Relaxed point defects in InAsO4 (Cmcm)

Each is one defect in a periodic cell, named by the atoms that it adds and removes. Nearby atoms may have rearranged, and its site needn't be the most stable one. Unless it was free, the lattice is the bulk crystal's, which may come from another functional.

One O vacancy (As16In16O63), relaxed in HSE06:
95
Lattice="-11.1488 0 0 5.5744 8.2917 6.8819 -5.5744 8.2917 -6.8819" pbc="T T T"
As -13.937 7.062 -5.222
As -8.36 7.062 -5.222
O -15.336 8.065 -5.245
O -12.551 8.06 -5.207
O -9.747 8.06 -5.207
O -6.961 8.065 -5.245
O -13.953 6.21 -3.802
O -8.344 6.21 -3.802
O -11.149 10.343 -3.803
O -5.574 10.364 -3.84
In -11.149 8.307 -3.472
In -5.574 8.356 -3.457
O -11.149 6.254 -3.19
O -5.574 6.292 -3.167
O -8.362 10.345 -3.181
O -2.786 10.345 -3.181
O -12.533 4.391 -1.772
O -9.764 4.391 -1.772
O -6.968 4.403 -1.771
O -4.18 4.403 -1.771
As -11.149 5.396 -1.77
As -5.574 5.401 -1.766
O -12.554 12.642 -1.817
O -9.744 12.642 -1.817
O -6.961 12.677 -1.761
O -4.188 12.677 -1.761
As -11.149 13.613 -1.813
As -5.574 13.676 -1.754
O -12.538 8.527 -1.745
O -9.759 8.527 -1.745
O -6.973 8.526 -1.734
O -4.176 8.526 -1.734
As -8.366 9.517 -1.747
As -2.783 9.517 -1.747
O -11.149 14.442 -0.368
O -8.473 2.111 -0.327
O -2.676 2.111 -0.327
O -11.149 6.245 -0.348
O -5.574 6.232 -0.33
O -8.367 10.388 -0.335
O -2.782 10.388 -0.335
O -5.574 14.534 -0.334
In -8.382 12.442 -0.066
In -2.767 12.442 -0.066
In -8.367 4.181 -0.03
In -2.781 4.181 -0.03
In -11.149 8.292 -0.024
In -5.574 8.283 -0.022
In -11.149 16.478 -0.04
O -5.574 2.057 0.245
O -8.367 14.495 0.242
O -2.782 14.495 0.242
O -8.363 6.238 0.251
O -2.786 6.238 0.251
O -5.574 10.336 0.27
O 0 10.347 0.272
As 0 2.717 1.463
O -9.766 3.833 1.605
O -1.383 3.833 1.605
As -5.574 2.922 1.667
O -6.967 3.909 1.668
O -4.182 3.909 1.668
As -8.368 7.059 1.691
As -2.781 7.059 1.691
O -9.755 8.062 1.7
O -6.975 8.055 1.703
O -4.174 8.055 1.703
O -1.394 8.062 1.7
As -5.574 11.207 1.68
As 0 11.21 1.687
O -9.756 12.203 1.682
O -6.969 12.2 1.674
O -4.18 12.2 1.674
O -1.393 12.203 1.682
O -8.375 6.167 3.088
O -2.774 6.167 3.088
O -5.574 10.349 3.102
O 0 10.359 3.112
In -2.685 4.094 3.34
In 2.685 4.094 3.34
In -5.574 8.292 3.399
In 0 8.309 3.414
In -8.357 12.444 3.394
In -2.792 12.444 3.394
O -5.574 6.246 3.693
O 0 6.264 3.723
O -2.8 10.386 3.72
O 2.8 10.386 3.72
O -1.412 8.551 5.147
O 1.412 8.551 5.147
As -2.804 9.539 5.143
As 2.804 9.539 5.143
O -6.938 8.549 5.161
O -4.211 8.549 5.161
In 0 8.293 6.853
